Relaxed surfaces of TiHfSr2O6 (P21/c)

Miller indices refer to the conventional cell with roughly a = 8.0 Å, b = 5.7 Å, c = 5.7 Å, beta = 90.1°. A slab's termination, or an adsorbate's site, needn't be the most stable one. Unless it was free, the lattice is the bulk crystal's, which may come from another functional.

A (100) slab (4 Hf, 24 O, 8 Sr and 4 Ti atoms), relaxed in r2SCAN with the first 20 atoms held:
40
Lattice="5.6298 0 0 0 5.6374 0 0 0 29.677" pbc="T T F"
O 4.544 1.068 11.716
O 1.729 1.751 11.716
Hf 2.795 0 11.805
Hf 5.61 2.819 11.805
O 3.861 3.887 11.894
O 1.046 4.569 11.894
Sr 5.588 0.014 13.933
O 2.802 0.129 13.891
O 5.617 2.689 13.891
Sr 2.774 2.805 13.933
O 1.421 4.188 15.743
O 4.236 4.268 15.743
Ti 2.788 0 15.827
Ti 5.603 2.819 15.827
O 1.341 1.369 15.911
O 4.156 1.45 15.911
Sr 2.803 2.833 17.721
Sr 5.618 5.624 17.721
O 5.589 2.948 17.763
O 2.774 5.508 17.763
O 1.306 4.207 7.742
O 4.121 4.249 7.742
O 1.296 1.442 7.854
O 4.111 1.377 7.854
Ti 0.104 2.842 7.882
Ti 2.919 5.614 7.882
Sr 0.031 0.006 9.565
Sr 2.846 2.812 9.565
O 5.565 2.931 9.71
O 2.75 5.525 9.71
O 4.535 1.059 19.751
O 1.72 1.759 19.751
Hf 5.582 2.82 19.887
Hf 2.767 5.636 19.887
O 3.83 3.875 19.957
O 1.015 4.581 19.957
Sr 5.494 0.075 21.812
Sr 2.679 2.744 21.812
O 2.848 0.179 21.936
O 0.033 2.64 21.936

A (011) slab (6 Hf, 36 O, 12 Sr and 6 Ti atoms), relaxed in r2SCAN with the first 20 atoms held:
60
Lattice="7.9672 0 0 -0.0095 8.0435 0 0 0 25.8642" pbc="T T F"
O 3.971 4.104 11.684
O 7.959 0.077 12.11
O 2.065 1.929 12.068
O 6.059 6.101 12.083
Hf 1.979 4.015 12.167
Hf 5.963 4.015 12.167
Ti 1.974 8.036 12.167
O 3.966 7.953 12.223
Ti 5.958 8.036 12.167
O 5.866 1.929 12.25
O 1.893 6.101 12.265
O 7.954 3.925 12.649
Sr 7.946 6.141 14.136
O 1.924 0.074 14.159
Sr 3.993 1.884 14.161
Sr 7.957 1.884 14.181
O 2.459 3.923 14.159
O 5.477 4.101 14.158
Sr 3.943 6.141 14.156
O 6.012 7.951 14.158
O 0.014 4.029 7.571
O 6.039 1.921 8.235
Hf 1.917 4.024 8.181
Hf 6.064 4.012 8.185
O 2.039 6.113 8.214
O 4.051 0.012 8.258
O 2.007 1.928 8.336
O 3.999 4.004 8.318
O 6.009 6.107 8.337
Ti 5.86 0.016 8.366
O 0.059 8.028 8.36
Ti 1.879 8.02 8.372
Sr 3.958 1.954 10.037
Sr 3.961 6.092 10.008
Sr -0.001 1.881 10.095
O 6.421 3.953 10.118
O 1.541 4.081 10.111
Sr 7.917 6.159 10.107
O 5.925 0.065 10.213
O 2.039 7.954 10.21
O 7.95 4.218 15.802
O 3.998 0.141 16.091
O 6.141 1.944 16.083
O 2.167 6.086 16.1
O 1.812 1.936 16.222
Hf 1.98 3.998 16.195
Hf 5.94 4.004 16.194
O 5.79 6.086 16.248
O -0.004 7.86 16.229
Ti 1.896 8.02 16.209
Ti 5.921 8.022 16.213
O 3.965 3.856 16.664
Sr 3.904 6.137 17.927
Sr 3.942 1.793 17.97
Sr 7.91 2.034 18.011
Sr 7.919 5.92 17.98
O 5.863 0.077 18.105
O 2.109 7.99 18.098
O 6.351 3.968 18.198
O 1.601 4.082 18.199
